Relaxed point defects in TaLi3Se4 (P-43m)

Each is one defect in a periodic cell, named by the atoms that it adds and removes. Nearby atoms may have rearranged, and its site needn't be the most stable one. Unless it was free, the lattice is the bulk crystal's, which may come from another functional.

One Se vacancy (Li18Se23Ta6, charge +2), loosely relaxed in r2SCAN+rVV10:
47
Lattice="-6.1842 -6.1842 6.1842 -6.1842 6.1842 6.1842 -6.1842 0 -12.3685" pbc="T T T"
Li -6.613 -0.644 -8.88
Se -7.588 1.169 -7.472
Li -9.217 -0.31 -6.082
Ta -12.298 -0.001 -6.101
Ta -6.124 -0.119 -6.035
Li -11.981 3.027 -5.886
Se -4.708 1.333 -4.777
Se -7.472 -1.457 -4.576
Se -10.801 1.146 -4.627
Li -12.283 -0.261 -3.046
Li -6.167 0.144 -2.973
Se -13.648 1.256 -1.447
Se -10.827 -1.465 -1.306
Se -4.822 -1.25 -1.261
Se -7.576 1.515 -1.284
Se -10.989 4.615 -1.26
Li -15.077 -0.641 -0.688
Li -12.273 -3.219 -0.06
Li -6.069 3.248 -0.054
Li -6.362 -2.931 -0.017
Ta -12.294 -0.11 0.023
Li -9.24 0.073 0.093
Ta -6.181 0.167 0.116
Li -3.209 0.058 0.159
Li -12.41 2.972 0.168
Se -13.786 -1.559 1.259
Se -7.478 4.915 1.323
Se -4.731 1.59 1.42
Se -11.035 1.263 1.501
Se -7.526 -1.19 1.572
Li -12.498 -0.166 3.083
Li -6.057 0.281 3.173
Se -7.754 -5.019 4.649
Se -13.755 1.429 4.699
Se -5.005 4.849 4.7
Se -4.929 -1.46 4.759
Se -10.83 -1.205 4.799
Li -7.368 -2.43 5.044
Se -7.334 1.623 4.989
Ta -6.228 -6.072 6.062
Li -15.409 -0.007 6.083
Ta -12.312 0.151 6.121
Li -9.233 0.341 6.226
Se -7.501 4.856 7.402
Se -7.682 -1.381 7.463
Se -11.037 1.626 7.538
Li -12.321 0.137 9.09

One Li vacancy (Li17Se24Ta6, charge -1), loosely relaxed in r2SCAN+rVV10:
47
Lattice="-6.1842 -6.1842 6.1842 -6.1842 6.1842 6.1842 -6.1842 0 -12.3685" pbc="T T T"
Li -6.184 0.065 -9.315
Se -10.989 -1.385 -7.559
Se -7.574 1.394 -7.549
Ta -12.371 0.006 -6.178
Li -9.275 -0.002 -6.179
Ta -6.18 -0.002 -6.192
Li -12.355 -3.118 -6.125
Se -10.947 -4.771 -4.776
Se -13.753 -1.361 -4.781
Se -7.559 -1.396 -4.81
Se -10.981 1.401 -4.822
Se -4.78 1.361 -4.791
Se -13.704 4.804 -4.804
Li -6.188 -0.009 -3.103
Li -12.374 0.062 -3.061
Se -11.041 -1.379 -1.383
Se -4.795 -1.383 -1.384
Se -13.786 1.395 -1.402
Se -7.569 1.378 -1.384
Se -10.985 4.819 -1.412
Li -12.372 3.056 -0.066
Li -6.186 -3.099 -0.006
Ta -18.442 0.004 -0.008
Ta -12.478 -0.002 0.01
Li -9.341 -0.002 -0.003
Ta -6.183 -0.003 -0.002
Li -3.023 0.006 -0.008
Li -6.184 3.091 0.001
Li -12.37 -3.068 0.052
Se -13.767 -1.411 1.406
Se -7.57 -1.384 1.38
Se -11.038 1.378 1.378
Se -4.796 1.376 1.381
Se -7.582 4.794 1.367
Li -12.368 -0.06 3.056
Li -6.181 -0.007 3.1
Se -7.514 -4.79 4.794
Se -10.968 -1.393 4.817
Se -13.74 1.376 4.788
Se -7.582 1.371 4.79
Li -6.174 3.132 6.123
Li -15.463 -0.002 6.157
Ta -12.367 -0.004 6.182
Li -9.272 0.003 6.202
Se -10.994 1.383 7.572
Li -12.363 -0.045 9.306
Se -10.957 -1.402 10.947

One Ta vacancy (Li18Se24Ta5, charge -4, atomic moments summing to 0.6 μB), loosely relaxed in r2SCAN+rVV10:
47
Lattice="-6.1842 -6.1842 6.1842 -6.1842 6.1842 6.1842 -6.1842 0 -12.3685" pbc="T T T"
Li -5.981 0.583 -9.535
Se -7.621 1.331 -7.491
Li -12.338 -3.404 -6.187
Ta -12.359 -0.085 -6.188
Ta -6.171 -0.056 -6.189
Li -12.337 3.137 -6.213
Li -9.289 -0.165 -6.14
Se -7.502 -1.484 -4.79
Se -13.737 -1.415 -4.777
Se -10.946 1.302 -4.819
Se -4.798 1.335 -4.779
Se -13.068 4.947 -4.764
Se -10.654 -4.056 -4.43
Li -12.297 -0.091 -3.116
Li -6.14 -0.091 -3.072
Se -13.708 1.327 -1.477
Se -4.781 -1.456 -1.377
Se -7.566 1.314 -1.391
Se -10.954 4.795 -1.388
Se -11.017 -1.471 -1.341
Li -1.469 0.053 -0.515
Li -12.361 3.022 -0.087
Li -6.173 -3.155 -0.045
Ta -12.464 -0.065 -0.014
Li -9.304 -0.072 -0.003
Ta -6.145 -0.071 0.007
Li -9.273 6.148 0.025
Li -12.404 -3.153 0.051
Li -6.22 3.017 0.071
Li -16.948 0.038 0.523
Se -7.59 -1.481 1.331
Se -13.826 -1.461 1.37
Se -11.04 1.312 1.387
Se -7.57 4.802 1.412
Se -4.894 1.312 1.467
Li -12.459 -0.102 3.067
Li -6.283 -0.132 3.109
Se -7.84 -4.057 4.425
Se -11.066 -1.493 4.77
Se -4.792 -1.407 4.767
Se -13.771 1.324 4.793
Se -7.594 1.297 4.812
Se -5.379 4.969 4.753
Li -9.249 -0.194 6.112
Ta -12.374 -0.059 6.186
Se -10.903 1.334 7.455
Li -12.502 0.594 9.522

One interstitial Se atom (Li18Se25Ta6, charge -2), loosely relaxed in r2SCAN+rVV10:
49
Lattice="-6.1842 -6.1842 6.1842 -6.1842 6.1842 6.1842 -6.1842 0 -12.3685" pbc="T T T"
Ta -6.234 -0.102 -12.119
Li -6.536 -0.441 -9.041
Se -7.704 1.154 -7.365
Li -11.727 -3.175 -6.208
Se -9.279 -3.143 -6.195
Li -9.269 -0.714 -6.194
Li -12.276 3.02 -6.095
Ta -6.15 -0.043 -5.975
Se -10.839 1.149 -5.016
Se -11.24 -5.115 -4.271
Se -7.276 -1.182 -4.264
Li -12.007 -0.442 -3.335
Li -5.762 0.386 -3.025
Se -13.484 1.063 -1.917
Se -7.475 1.563 -1.45
Se -10.802 -1.615 -1.387
Se -4.704 -1.227 -1.281
Se -17.109 -1.327 -1.198
Se -11.102 4.601 -1.167
Ta -12.313 -0.101 -0.255
Li -9.283 0.104 -0.22
Li -12.452 -3.162 -0.094
Li -6.182 -2.967 -0.007
Ta -6.182 0.155 -0.003
Li -15.461 0.59 -0.008
Li -13.017 3.015 0.016
Li -6.179 3.234 -0.001
Li -3.078 0.096 0.218
Se -11.048 1.406 1.144
Se -10.794 -4.653 1.234
Se -13.804 -1.323 1.188
Se -7.66 -1.23 1.273
Se -4.886 1.559 1.446
Se -7.583 4.911 1.369
Li -12.377 0.043 2.914
Li -6.614 0.391 3.019
Se -5.098 -1.184 4.244
Se -13.716 1.478 4.746
Se -10.962 -1.272 4.815
Se -7.505 -4.78 5.036
Se -7.757 1.531 4.952
Li -15.483 -0.013 6.002
Ta -6.212 -0.045 5.969
Ta -12.366 0.113 6.183
Li -9.249 -0.014 6.372
Se -7.442 -1.587 7.351
Se -11.019 1.482 7.618
Se -7.74 4.566 7.574
Li -12.353 0.042 9.453

One interstitial Se atom (Li18Se25Ta6, charge -1, atomic moments summing to 0.6 μB), loosely relaxed in r2SCAN+rVV10:
49
Lattice="-6.1842 -6.1842 6.1842 -6.1842 6.1842 6.1842 -6.1842 0 -12.3685" pbc="T T T"
Ta -6.199 -0.045 -12.161
Li -6.442 -0.379 -9.038
Se -7.745 1.086 -7.384
Li -11.973 -3.087 -6.407
Li -9.319 -0.752 -6.053
Li -12.216 3.06 -6.052
Se -9.524 -3.405 -6.013
Ta -6.17 -0.08 -5.997
Se -10.818 1.161 -4.948
Se -11.17 -4.994 -4.343
Se -7.315 -1.252 -4.298
Li -12.044 -0.405 -3.31
Li -5.78 0.321 -3.023
Se -13.457 1.134 -1.853
Se -7.453 1.558 -1.47
Se -10.801 -1.609 -1.399
Se -4.677 -1.224 -1.263
Se -17.127 -1.319 -1.244
Se -11.132 4.558 -1.183
Ta -12.273 -0.105 -0.226
Li -9.243 0.119 -0.24
Li -15.381 0.323 -0.175
Li -12.477 -3.19 -0.135
Li -6.197 -2.951 -0.019
Ta -6.16 0.168 0.001
Li -6.167 3.247 -0.019
Li -12.991 2.95 0.17
Li -3.077 0.125 0.252
Se -10.842 -4.691 1.208
Se -13.784 -1.339 1.184
Se -11.023 1.385 1.181
Se -7.643 -1.204 1.285
Se -7.598 4.915 1.337
Se -4.873 1.584 1.45
Li -12.358 0.014 2.95
Li -6.571 0.403 3.019
Se -5.026 -1.137 4.304
Se -13.72 1.483 4.716
Se -10.941 -1.248 4.818
Se -7.53 -4.789 4.994
Se -7.701 1.589 4.974
Li -15.485 -0.017 5.966
Ta -6.198 0.014 6.003
Ta -12.372 0.127 6.169
Li -9.259 0.047 6.364
Se -7.448 -1.539 7.354
Se -11.042 1.503 7.622
Se -7.652 4.644 7.59
Li -12.394 0.032 9.385

One interstitial Ta atom (Li18Se24Ta7, charge +5), relaxed in r2SCAN+rVV10:
49
Lattice="-6.1842 -6.1842 6.1842 -6.1842 6.1842 6.1842 -6.1842 0 -12.3685" pbc="T T T"
Li -6.152 -0.046 -9.268
Se -7.462 1.411 -7.64
Se -10.719 -1.64 -7.516
Ta -9.276 -3.081 -6.173
Ta -12.323 -0.047 -6.151
Ta -6.219 -0.044 -6.225
Li -9.27 0.408 -6.197
Li -3.012 -0.007 -5.945
Se -10.766 -4.546 -4.895
Se -13.576 4.879 -4.89
Se -7.827 -1.623 -4.849
Se -11.071 1.428 -4.757
Se -4.954 1.279 -4.745
Li -12.393 0.005 -3.109
Li -6.207 0.012 -2.931
Se -4.819 -1.416 -1.428
Se -7.611 1.356 -1.367
Se -10.899 4.906 -1.396
Se -11.157 -1.277 -1.315
Se -13.978 1.643 -1.277
Li -6.183 -3.12 -0.01
Li -15.464 -0.43 0.008
Li -3.135 -0.062 -0.034
Li -9.234 -0.041 0.029
Ta -6.185 -0.034 -0.006
Li -6.178 3.078 0.006
Li -12.395 -3.079 0.104
Li -11.821 3.092 0.079
Ta -12.439 0.061 0.165
Se -7.558 -1.42 1.405
Se -4.753 1.338 1.366
Se -13.734 -1.381 1.536
Se -7.474 4.785 1.478
Se -10.958 1.269 1.554
Li -6.149 -0.026 2.92
Li -12.494 0.081 3.25
Se -7.604 -4.905 4.641
Se -11.063 -1.406 4.714
Se -7.404 1.261 4.719
Se -13.864 1.377 4.904
Li -9.344 -0.002 5.946
Li -6.144 3.103 6.031
Li -6.741 -3.096 6.134
Ta -12.362 -0.014 6.183
Se -10.865 1.389 7.454
Se -7.643 -1.261 7.594
Li -12.247 0.116 9.117
Se -10.992 -1.356 10.814
Ta -12.299 0.061 12.202

One interstitial Ta atom (Li18Se24Ta7, charge +3, atomic moments summing to 1.4 μB), loosely relaxed in r2SCAN+rVV10:
49
Lattice="-6.1842 -6.1842 6.1842 -6.1842 6.1842 6.1842 -6.1842 0 -12.3685" pbc="T T T"
Li -6.108 0.055 -9.323
Se -7.535 1.393 -7.674
Se -10.865 -1.535 -7.441
Ta -6.187 -0.026 -6.294
Ta -9.273 -3.083 -6.189
Li -9.272 0.292 -6.187
Li -12.282 3.102 -6.248
Ta -12.359 -0.02 -6.08
Li -3.047 0.011 -6.051
Se -10.866 -4.644 -4.95
Se -7.684 -1.536 -4.935
Se -13.614 4.874 -4.851
Se -4.95 1.304 -4.779
Se -13.826 -1.297 -4.715
Se -11.004 1.406 -4.711
Li -12.426 0.073 -3.051
Li -6.232 -0.06 -2.998
Se -10.901 4.88 -1.464
Se -4.804 -1.416 -1.405
Se -7.589 1.348 -1.381
Se -11.113 -1.306 -1.341
Se -13.86 1.539 -1.243
Li -12.447 -3.085 0.041
Li -6.184 -3.121 -0.008
Li -15.46 -0.289 -0.005
Li -9.248 -0.023 0.021
Ta -6.183 -0.033 -0.002
Li -3.118 -0.029 -0.022
Li -12.002 3.093 0.013
Li -6.18 3.072 0.002
Ta -12.387 0.033 0.159
Se -7.564 -1.42 1.395
Se -4.776 1.341 1.382
Se -7.534 4.781 1.419
Se -13.767 -1.382 1.501
Se -10.944 1.33 1.523
Li -6.136 -0.07 2.995
Li -12.427 0.015 3.208
Se -7.61 -4.845 4.665
Se -11.011 -1.407 4.764
Se -7.418 1.304 4.77
Se -13.807 1.371 4.845
Li -9.313 0.011 6.051
Li -6.544 -3.088 6.183
Ta -12.365 -0.019 6.181
Se -10.925 1.378 7.513
Li -12.316 0.038 9.154
Se -10.97 -1.369 10.848
Ta -12.347 0.036 12.205

One interstitial Ta atom (Li18Se24Ta7, charge +1, atomic moments summing to 1.3 μB), loosely relaxed in r2SCAN+rVV10:
49
Lattice="-6.1842 -6.1842 6.1842 -6.1842 6.1842 6.1842 -6.1842 0 -12.3685" pbc="T T T"
Se -7.379 -1.142 -10.898
Li -6.034 0.303 -9.266
Se -7.703 1.169 -7.437
Ta -6.209 -0.236 -6.19
Ta -12.383 0.058 -6.112
Li -12.353 3.168 -6.059
Li -12.152 -2.985 -6.036
Li -9.321 -0.233 -6.003
Se -10.502 -4.83 -4.952
Se -7.449 -1.907 -4.908
Se -13.727 -1.377 -4.722
Se -4.967 1.197 -4.718
Se -10.939 1.374 -4.701
Li -6.269 -0.256 -3.047
Li -12.26 -0.113 -3.046
Se -10.862 4.944 -1.547
Se -7.637 1.311 -1.429
Se -11.027 -1.663 -1.329
Se -4.659 -1.242 -1.317
Se -13.811 1.406 -1.276
Li -15.436 -0.384 -0.395
Li -11.929 2.949 -0.415
Li -6.219 -2.987 -0.293
Li -9.353 -5.83 -0.219
Li -9.269 -0.175 -0.069
Ta -12.395 -0.138 0.029
Ta -18.382 0.113 -0.041
Ta -6.174 0.059 0.022
Li -6.438 3.148 0.041
Li -12.557 -3.284 0.134
Li -3.009 0.245 0.152
Se -7.784 5.066 1.186
Se -7.528 -1.419 1.354
Se -4.932 1.533 1.445
Se -13.971 -1.273 1.549
Se -11.106 1.39 1.468
Ta -13.895 1.52 1.5
Li -12.068 -0.395 3.053
Li -6.297 0.079 3.138
Se -13.653 1.374 4.29
Se -5.023 4.786 4.578
Se -4.844 -1.297 4.807
Se -7.434 -4.561 4.944
Se -7.613 1.474 4.94
Se -10.929 -1.482 4.988
Ta -12.43 0.085 5.988
Li -9.309 0.064 6.344
Se -11.161 1.546 7.398
Li -12.597 0.23 9.16

One interstitial Ta atom (Li18Se24Ta7, charge +4, atomic moments summing to 0.8 μB), loosely relaxed in r2SCAN+rVV10:
49
Lattice="-6.1842 -6.1842 6.1842 -6.1842 6.1842 6.1842 -6.1842 0 -12.3685" pbc="T T T"
Li -6.099 -0.02 -9.308
Se -7.485 1.406 -7.687
Se -10.793 -1.562 -7.471
Ta -6.2 -0.018 -6.275
Ta -9.277 -3.076 -6.171
Li -9.273 0.353 -6.202
Ta -12.343 -0.014 -6.101
Li -3.031 -0.006 -5.952
Se -10.834 -4.608 -4.934
Se -7.76 -1.544 -4.892
Se -13.597 4.88 -4.883
Se -4.976 1.295 -4.749
Se -11.049 1.427 -4.717
Li -12.443 0.041 -3.067
Li -6.275 -0.019 -2.963
Se -4.836 -1.416 -1.443
Se -10.896 4.877 -1.408
Se -11.133 -1.277 -1.326
Se -7.621 1.358 -1.347
Se -13.907 1.583 -1.232
Li -3.13 -0.061 -0.07
Li -6.187 -3.122 -0.018
Li -15.46 -0.327 0.005
Ta -6.185 -0.035 -0.004
Li -6.176 3.072 0.013
Li -12.415 -3.083 0.056
Li -9.237 -0.045 0.062
Li -11.929 3.096 0.086
Ta -12.407 0.028 0.187
Se -7.539 -1.425 1.418
Se -4.741 1.334 1.355
Se -13.752 -1.402 1.516
Se -7.48 4.785 1.474
Se -10.964 1.291 1.563
Li -6.086 -0.064 2.955
Li -12.499 0.052 3.241
Se -7.592 -4.876 4.635
Se -11.058 -1.41 4.723
Se -7.385 1.279 4.723
Se -13.859 1.367 4.896
Li -9.329 0.002 5.952
Li -6.632 -3.087 6.139
Li -6.122 3.103 6.072
Ta -12.364 -0.02 6.183
Se -10.874 1.387 7.456
Se -7.65 -1.28 7.609
Li -12.24 0.098 9.124
Se -10.973 -1.372 10.828
Ta -12.326 0.032 12.178

One interstitial Ta atom (Li18Se24Ta7, charge +2, atomic moments summing to 0.7 μB), loosely relaxed in r2SCAN+rVV10:
49
Lattice="-6.1842 -6.1842 6.1842 -6.1842 6.1842 6.1842 -6.1842 0 -12.3685" pbc="T T T"
Se -7.364 -1.138 -10.897
Li -6.046 0.333 -9.248
Se -7.712 1.156 -7.421
Ta -6.216 -0.245 -6.183
Ta -12.389 0.067 -6.122
Li -12.344 3.161 -6.064
Li -12.167 -2.957 -6.031
Li -9.345 -0.242 -5.989
Se -10.489 -4.798 -4.948
Se -7.453 -1.928 -4.904
Se -13.739 -1.366 -4.728
Se -4.982 1.183 -4.708
Se -10.943 1.375 -4.697
Li -12.238 -0.146 -3.093
Li -6.279 -0.267 -3.02
Se -10.857 4.973 -1.551
Se -7.643 1.306 -1.423
Se -11.02 -1.708 -1.334
Se -4.647 -1.23 -1.308
Se -13.787 1.406 -1.222
Li -11.875 2.968 -0.461
Li -15.454 -0.426 -0.409
Li -6.21 -2.957 -0.279
Li -9.37 -5.796 -0.212
Li -9.216 -0.217 -0.083
Ta -12.365 -0.19 -0.002
Ta -18.385 0.117 -0.044
Ta -6.164 0.067 0.032
Li -6.44 3.139 0.032
Li -12.582 -3.336 0.159
Li -3.019 0.262 0.17
Se -7.785 5.074 1.172
Se -7.512 -1.418 1.365
Se -11.163 1.387 1.446
Se -4.93 1.55 1.446
Se -13.964 -1.261 1.531
Ta -13.894 1.485 1.493
Li -12.073 -0.433 3.066
Li -6.29 0.094 3.139
Se -13.656 1.411 4.28
Se -5.044 4.797 4.561
Se -4.849 -1.294 4.807
Se -7.611 1.488 4.933
Se -7.433 -4.558 4.958
Se -10.922 -1.476 4.998
Ta -12.426 0.088 5.989
Li -9.299 0.083 6.334
Se -11.167 1.544 7.393
Li -12.617 0.257 9.158

Se in place of one Li atom (Li17Se25Ta6, charge +1), loosely relaxed in r2SCAN+rVV10:
48
Lattice="-6.1842 -6.1842 6.1842 -6.1842 6.1842 6.1842 -6.1842 0 -12.3685" pbc="T T T"
Li -6.124 -0.171 -9.218
Se -7.448 1.338 -7.639
Li -9.161 -0.051 -6.304
Ta -12.247 0.001 -6.265
Ta -6.082 -0.016 -6.185
Li -12.357 3.046 -6.043
Se -13.566 -1.478 -4.901
Se -10.831 1.355 -4.874
Se -11.254 -4.667 -4.833
Se -7.508 -1.399 -4.846
Se -4.759 1.407 -4.774
Li -12.259 0.018 -3.163
Li -6.293 0.117 -3.113
Se -13.639 1.395 -1.515
Se -10.952 -1.353 -1.421
Se -4.922 -1.324 -1.449
Se -7.695 1.46 -1.38
Se -17.174 -1.239 -1.284
Se -10.822 4.795 -1.349
Li -12.222 -3.162 -0.131
Ta -12.393 -0.01 -0.072
Li -12.322 3.079 -0.094
Li -6.23 -3.038 -0.046
Li -9.33 0.009 0.016
Ta -6.295 0.051 -0.032
Li -6.242 3.143 -0.006
Li -3.314 -0.159 0.125
Ta -0.285 0.001 0.065
Se -15.912 -0.516 0.746
Se -11.052 1.356 1.344
Se -13.6 -1.597 1.424
Se -7.639 -1.37 1.371
Se -4.881 1.418 1.356
Se -1.514 -1.46 1.476
Se -7.386 4.919 1.552
Li -6.281 0.071 3.034
Li -12.312 -0.03 3.122
Se -4.732 -1.318 4.593
Se -7.853 -4.906 4.827
Se -10.914 -1.386 4.835
Se -13.724 1.347 4.805
Se -7.527 1.433 4.849
Li -6.232 -3.023 5.746
Li -9.167 -0.036 6.223
Ta -12.258 0.056 6.207
Li -15.359 0.004 6.315
Se -10.85 1.535 7.489
Li -12.274 0.384 9.241

Se in place of one Li atom (Li17Se25Ta6, charge +3), loosely relaxed in r2SCAN+rVV10:
48
Lattice="-6.1842 -6.1842 6.1842 -6.1842 6.1842 6.1842 -6.1842 0 -12.3685" pbc="T T T"
Li -6.235 -0.399 -9.14
Se -7.502 1.294 -7.693
Se -10.837 -1.224 -7.625
Se -11.042 4.631 -7.427
Ta -6.234 -0.039 -6.125
Li -9.296 0.199 -6.116
Li -12.662 2.934 -5.733
Se -11.003 -4.904 -4.788
Se -4.854 1.421 -4.817
Se -7.716 -1.251 -4.679
Se -11.133 1.276 -4.573
Li -12.46 -0.433 -3.194
Li -6.25 0.13 -3.035
Se -10.825 -1.348 -1.378
Se -4.867 -1.35 -1.437
Se -13.847 1.253 -1.267
Se -7.626 1.44 -1.317
Se -11.061 4.568 -1.165
Li -12.184 -3.251 -0.302
Li -3.247 0.126 -0.197
Li -6.177 -3.053 0.035
Ta -12.197 -0.064 0.045
Ta -6.189 0.042 0.015
Ta -0.199 -0.046 0.002
Li -6.197 3.116 0.019
Se -15.477 -0.161 0.088
Li -9.141 0.008 0.084
Li -9.287 6.071 0.17
Li -12.464 3.15 0.45
Se -4.747 1.448 1.336
Se -13.656 -1.516 1.412
Se -1.673 -1.273 1.37
Se -10.916 1.324 1.447
Se -7.515 -1.339 1.467
Se -7.455 4.821 1.531
Li -6.111 0.135 3.067
Li -12.476 0.226 3.221
Se -7.555 -4.844 4.693
Se -11.142 -1.365 4.666
Se -7.503 1.465 4.844
Se -13.883 1.412 4.938
Li -6.056 -3.035 5.804
Li -9.293 -0.093 5.968
Ta -12.381 0.014 6.199
Ta -6.168 -0.026 6.164
Se -7.563 -1.616 7.325
Se -10.85 1.376 7.465
Li -12.186 0.109 9.185

Se in place of one Li atom (Li17Se25Ta6, charge -1), loosely relaxed in r2SCAN+rVV10:
48
Lattice="-6.1842 -6.1842 6.1842 -6.1842 6.1842 6.1842 -6.1842 0 -12.3685" pbc="T T T"
Li -6.143 -0.001 -9.377
Se -7.577 1.278 -7.652
Ta -6.169 -0.101 -6.28
Li -9.283 -0.056 -6.227
Se -4.705 1.269 -4.97
Se -10.908 1.495 -4.911
Se -11.043 -4.689 -4.841
Se -7.544 -1.424 -4.834
Se -13.733 -1.214 -4.701
Li -6.173 0.044 -3.169
Li -12.301 0.272 -3.055
Se -11.16 -1.325 -1.498
Se -7.602 1.429 -1.462
Se -11.005 4.691 -1.509
Se -4.86 -1.356 -1.394
Se -13.82 1.446 -1.426
Li -12.205 -3.227 -0.332
Li -9.455 0.016 -0.155
Li -9.247 6.082 -0.234
Li -12.401 3.01 -0.102
Li -6.168 3.13 -0.063
Li -6.279 -3.059 -0.022
Ta -12.623 -0.039 0.037
Ta -6.276 0.029 -0.041
Li -3.124 0.009 0.036
Se -7.713 -1.342 1.303
Se -11.099 1.371 1.302
Se -7.618 4.794 1.303
Se -14.681 -0.587 1.374
Se -4.907 1.382 1.388
Se -12.885 -2.107 1.783
Li -12.198 -0.078 3.11
Li -6.356 0.014 3.08
Se -13.682 1.365 4.72
Se -7.686 -4.702 4.838
Se -4.908 -1.349 4.77
Se -7.639 1.457 4.821
Se -10.803 -1.298 4.982
Ta -6.176 -6.099 6.12
Li -6.145 3.202 6.05
Li -6.311 -3.01 6.247
Ta -12.353 0.045 6.216
Ta -6.201 0.097 6.184
Li -9.279 0.214 6.421
Se -7.531 4.82 7.508
Se -11.135 1.509 7.676
Li -12.618 0.066 9.281
Se -11.097 -1.262 10.813

Se in place of one Li atom (Li17Se25Ta6, charge -3), loosely relaxed in r2SCAN+rVV10:
48
Lattice="-6.1842 -6.1842 6.1842 -6.1842 6.1842 6.1842 -6.1842 0 -12.3685" pbc="T T T"
Li -6.037 -0.099 -9.353
Se -7.56 1.314 -7.532
Li -9.309 -0.067 -6.18
Ta -6.189 -0.061 -6.133
Li -12.149 3.196 -6.076
Se -4.729 1.329 -4.812
Se -11.358 -4.327 -4.682
Se -7.592 -1.4 -4.705
Se -10.969 1.233 -4.721
Se -10.469 4.73 -4.676
Li -12.443 -0.046 -3.058
Li -6.138 0.003 -3.087
Se -10.864 -1.376 -1.468
Se -4.766 -1.363 -1.394
Se -7.495 1.433 -1.413
Se -13.786 1.238 -1.261
Se -11.014 4.667 -1.256
Li -12.192 -3.146 -0.111
Li -6.203 -3.063 -0.06
Li -9.212 0.034 -0.069
Li -2.912 0.141 -0.12
Ta -12.252 -0.064 0.021
Ta -6.123 0.038 -0.007
Li -6.125 3.133 0.002
Li -12.463 3.003 0.057
Ta -18.207 -0.159 0.189
Se -7.647 4.812 1.234
Se -1.582 -1.306 1.295
Se -10.86 1.425 1.345
Se -7.536 -1.335 1.369
Se -4.765 1.431 1.375
Se -13.322 -1.56 1.512
Li -12.14 0.025 3.058
Li -6.203 0.119 3.121
Se -5.079 4.732 4.359
Se -13.709 1.405 4.672
Se -7.52 -4.788 4.76
Se -4.883 -1.355 4.76
Se -10.894 -1.342 4.842
Se -7.577 1.473 4.834
Li -15.473 0.015 6.021
Li -6.455 -3.113 6.081
Ta -12.381 0.033 6.139
Ta -6.236 0.01 6.197
Li -9.288 0.155 6.23
Se -7.7 -1.308 7.562
Se -11.09 1.446 7.566
Li -12.623 0.061 9.308

Se in place of one Li atom (Li17Se25Ta6, charge +2, atomic moments summing to 0.6 μB), loosely relaxed in r2SCAN+rVV10:
48
Lattice="-6.1842 -6.1842 6.1842 -6.1842 6.1842 6.1842 -6.1842 0 -12.3685" pbc="T T T"
Li -6.227 -0.101 -9.193
Se -7.59 1.349 -7.6
Li -9.301 0.018 -6.171
Ta -6.23 -0.018 -6.154
Ta -12.346 -6.114 -6.075
Li -12.293 3.069 -5.896
Se -7.649 -1.351 -4.758
Se -4.849 1.43 -4.822
Se -11.237 -4.582 -4.655
Se -11.027 1.261 -4.657
Li -12.569 -0.21 -3.23
Li -6.337 0.145 -3.089
Se -13.731 1.428 -1.598
Se -4.976 -1.379 -1.516
Se -10.95 -1.153 -1.431
Se -7.636 1.511 -1.329
Se -11.021 4.727 -1.307
Se -16.682 -1.354 -0.903
Li -11.991 -3.266 -0.504
Li -3.128 -0.125 -0.233
Li -6.406 -3.042 -0.114
Ta -12.543 -0.059 -0.04
Ta -6.219 0.05 -0.043
Li -12.563 3.11 0.001
Li -6.111 3.128 0.038
Li -9.326 0.182 0.133
Li -9.273 6.018 0.228
Se -15.222 -0.511 0.897
Se -4.675 1.359 1.247
Se -13.446 -1.983 1.417
Se -7.597 -1.275 1.413
Se -1.422 -1.327 1.377
Se -11.317 1.342 1.415
Se -7.331 4.847 1.572
Li -6.112 0.167 3.023
Li -12.527 -0.103 3.167
Se -7.418 -4.96 4.647
Se -11.015 -1.357 4.735
Se -4.773 -1.288 4.704
Se -13.932 1.248 4.819
Se -7.404 1.621 4.766
Li -6.242 -3.002 5.91
Li -9.27 0.193 5.895
Ta -6.183 0.047 6.11
Ta -12.353 0.034 6.168
Se -7.709 -1.388 7.296
Se -10.928 1.562 7.35
Li -11.919 0.127 9.182

Se in place of one Ta atom (Li18Se25Ta5, charge +1), relaxed in r2SCAN+rVV10:
48
Lattice="-6.1842 -6.1842 6.1842 -6.1842 6.1842 6.1842 -6.1842 0 -12.3685" pbc="T T T"
Li -6.243 -0.28 -9.533
Se -7.577 1.172 -7.775
Ta -6.094 -0.089 -6.354
Li -9.181 -0.31 -6.348
Ta -12.271 -0.181 -6.161
Li -12.288 2.935 -5.602
Se -11.23 -5.414 -5.374
Se -4.832 1.403 -4.967
Se -7.375 -1.545 -4.933
Se -13.665 -1.623 -4.828
Se -10.774 1.041 -4.729
Li -6.148 0.043 -3.174
Li -12.334 -0.235 -3.082
Se -10.803 4.801 -1.56
Se -7.641 1.427 -1.486
Se -10.996 -1.613 -1.395
Se -13.57 1.352 -1.402
Se -4.713 -1.1 -1.294
Se -17.524 -0.871 -0.833
Li -9.24 -0.153 -0.231
Li -9.178 -6.021 -0.123
Li -12.604 -3.187 -0.076
Li -6.039 -2.938 -0.097
Li -12.02 3.009 -0.112
Ta -12.237 -0.104 -0.013
Ta -6.262 0.163 0.017
Li -6.475 3.266 0
Li -14.993 0.735 0.623
Li -3.216 0.574 0.654
Se -1.879 -1.518 1.267
Se -7.59 -1.388 1.277
Se -10.766 1.245 1.311
Se -13.703 -1.322 1.449
Se -7.509 5.137 1.522
Se -5.202 1.671 1.578
Li -12.141 -0.043 3.115
Li -6.411 0.001 3.122
Se -4.875 -1.541 4.642
Se -13.561 1.472 4.713
Se -8.062 -4.911 4.775
Se -10.916 -1.385 4.966
Se -7.455 1.418 5.048
Se -7.652 5.192 5.207
Li -6.26 -3.374 5.981
Ta -12.243 0.16 6.227
Li -9.176 -0.041 6.356
Se -10.819 1.595 7.532
Li -12.315 0.601 9.31
